Relaxed crystal structures

Sc2CF2 (P-3m1), relaxed in r2SCAN+D4:
{"group": "P-3m1", "cell": {"a": 3.293, "c": 6.537}, "sites": [["C", "1a", 0, 0, 0], ["Sc", "2d", "1/3", "2/3", 0.1924], ["F", "2d", "1/3", "2/3", 0.641]]}

CHF (Amm2), relaxed in r2SCAN+D4:
{"group": "Amm2", "cell": {"a": 2.561, "b": 8.298, "c": 4.623}, "sites": [["C", "2a", 0, 0, 0.5], ["C", "2b", 0.5, 0, 0.3216], ["F", "4d", 0, 0.1317, 0.6818], ["H", "4e", 0.5, 0.1061, 0.1829]]}

YCF2 (R-3m), relaxed in r2SCAN+D4:
{"group": "R-3m", "cell": {"a": 3.868, "c": 23.782}, "sites": [["C", "6c", 0, 0, 0.0262], ["Y", "6c", 0, 0, 0.2384], ["F", "6c", 0, 0, 0.1438], ["F", "6c", 0, 0, 0.4323]]}

Al2CF2 (I-4m2), relaxed in r2SCAN+D4:
{"group": "I-4m2", "cell": {"a": 3.223, "c": 11.713}, "sites": [["C", "2a", 0, 0, 0], ["Al", "4f", 0, 0.5, 0.0852], ["F", "4e", 0, 0, 0.33]]}

Al2CF2 (P-3m1), relaxed in r2SCAN+D4:
{"group": "P-3m1", "cell": {"a": 2.975, "c": 6.753}, "sites": [["C", "1a", 0, 0, 0], ["Al", "2d", "1/3", "2/3", 0.1532], ["F", "2d", "1/3", "2/3", 0.6746]]}

Al2CF2 (R3m), relaxed in r2SCAN+D4:
{"group": "R3m", "cell": {"a": 3.388, "c": 17.874}, "sites": [["Al", "3a", 0, 0, 0], ["F", "3a", 0, 0, 0.8938], ["Al", "3a", 0, 0, 0.7954], ["C", "3a", 0, 0, 0.6911], ["F", "3a", 0, 0, 0.482]]}

Al2CF2 (P-3m1), relaxed in r2SCAN+D4:
{"group": "P-3m1", "cell": {"a": 3.159, "c": 7.524}, "sites": [["C", "1a", 0, 0, 0], ["Al", "2d", "1/3", "2/3", 0.1313], ["F", "2d", "1/3", "2/3", 0.3465]]}

Al2CF2 (P3m1), relaxed in r2SCAN+D4:
{"group": "P3m1", "cell": {"a": 2.958, "c": 7.011}, "sites": [["C", "1a", 0, 0, 0], ["Al", "1b", "1/3", "2/3", 0.1544], ["Al", "1c", "2/3", "1/3", 0.8519], ["F", "1a", 0, 0, 0.3487], ["F", "1b", "1/3", "2/3", 0.6891]]}

SiCF2 (P3m1), relaxed in r2SCAN:
{"group": "P3m1", "cell": {"a": 3.138, "c": 6.038}, "sites": [["C", "1a", 0, 0, 0], ["Si", "1b", "1/3", "2/3", 0.0929], ["F", "1b", "1/3", "2/3", 0.3555], ["F", "1a", 0, 0, 0.7631]]}
